Relaxed structures: Fd-3m Gd2Sn2O7(110) on Fm-3m CaF2(110)

1 cell of Gd2Sn2O7(110) on 4 of CaF2(110), with [1-10] along [1-10]; the film is strained by +4.1% and +4.1% in the plane and −2.6% along its normal. The learned potential PET-MAD placed the film on the substrate, for up to three pairs of terminations. DFT then relaxed up to 6 Å on each side of the interface, with the rest of the substrate held and the rest of the film rigid, and the same atoms of each slab alone.

The strained slab of Fd-3m Gd2Sn2O7(110) alone (20 Gd, 70 O and 20 Sn atoms), relaxed in r2SCAN+rVV10:
110
Lattice="7.6747 0 0 0 10.8537 0 0 0 32" pbc="T T F"
O 0.17 3.854 6.892
O 3.664 3.858 6.888
Sn 1.92 2.755 7.139
Gd 5.758 2.57 7.171
O 0.382 1.292 7.311
O 3.459 1.296 7.315
O 5.758 0.697 8.582
Gd 0.006 5.25 8.849
Gd 3.83 5.255 8.85
O 5.756 6.668 8.763
Sn 0.077 0.06 8.863
Sn 3.765 0.07 8.87
O 1.92 3.54 8.947
O 5.755 3.8 8.886
O 1.916 6.426 8.902
O 1.926 10.031 8.949
O 7.323 9.323 10.05
O 4.208 9.362 10.093
O 0.238 1.324 10.419
O 3.609 1.332 10.431
Sn 5.757 7.932 10.395
Gd 1.895 8.024 10.4
Sn 1.921 2.65 10.703
Gd 5.751 2.73 10.787
O 0.293 3.975 10.937
O 3.546 3.976 10.94
O 4.102 6.753 10.896
O 7.415 6.755 10.902
O 5.75 8.946 12.297
O 1.931 9.433 12.347
O 1.893 1.653 12.422
O 5.759 4.441 12.415
Sn 0.023 5.384 12.408
Sn 3.82 5.388 12.406
Gd 0.024 10.746 12.434
Gd 3.904 10.658 12.394
O 5.772 1.178 12.456
O 1.921 6.248 12.458
O 0.322 3.987 13.914
O 3.526 3.986 13.911
O 4.162 6.71 13.912
O 7.362 6.71 13.915
Sn 1.924 2.634 14.187
Gd 5.762 2.632 14.187
Gd 1.922 8.064 14.191
Sn 5.762 8.064 14.188
O 0.321 1.282 14.46
O 3.525 1.282 14.461
O 4.162 9.417 14.462
O 7.365 9.414 14.464
O 5.763 0.877 15.986
O 1.925 3.591 15.984
O 5.761 4.021 15.985
Gd 0.004 5.348 15.984
Gd 3.845 5.348 15.983
O 1.925 6.676 15.983
O 5.761 7.105 15.984
O 1.924 9.821 15.982
Sn 0.007 10.776 15.984
Sn 3.843 10.776 15.986
O 0.325 1.284 17.505
O 3.525 1.283 17.508
O 4.159 9.414 17.508
O 7.363 9.413 17.504
Sn 1.924 2.637 17.782
Gd 5.76 2.637 17.784
Gd 1.925 8.059 17.78
Sn 5.761 8.061 17.78
O 0.325 3.99 18.055
O 3.527 3.987 18.057
O 4.159 6.708 18.053
O 7.362 6.709 18.054
O 5.762 1.249 19.576
O 1.923 1.678 19.577
O 5.762 4.394 19.576
Sn 0.005 5.349 19.579
Sn 3.844 5.349 19.578
O 1.925 6.304 19.579
O 5.762 9.018 19.577
O 1.924 9.448 19.578
Gd 0.007 10.775 19.577
Gd 3.842 10.775 19.577
O 0.287 3.98 21.056
O 3.561 3.98 21.055
O 4.133 6.747 21.064
O 7.391 6.746 21.065
Gd 5.762 2.726 21.221
Sn 1.924 2.665 21.302
Gd 1.925 7.988 21.497
Sn 5.762 7.977 21.537
O 0.248 1.339 21.55
O 3.601 1.339 21.55
O 4.21 9.393 21.836
O 7.312 9.392 21.837
O 1.924 3.613 23.029
O 1.923 6.446 23.001
O 1.924 10.009 23.033
Sn 0.087 0.066 23.112
Sn 3.763 0.067 23.113
O 5.759 3.858 23.067
Gd 0.005 5.309 23.1
Gd 3.84 5.308 23.101
O 5.76 6.735 23.205
O 5.762 0.735 23.36
O 0.388 1.314 24.66
O 3.46 1.312 24.662
Gd 5.765 2.646 24.76
Sn 1.924 2.788 24.825
O 0.157 3.882 25.063
O 3.689 3.885 25.065
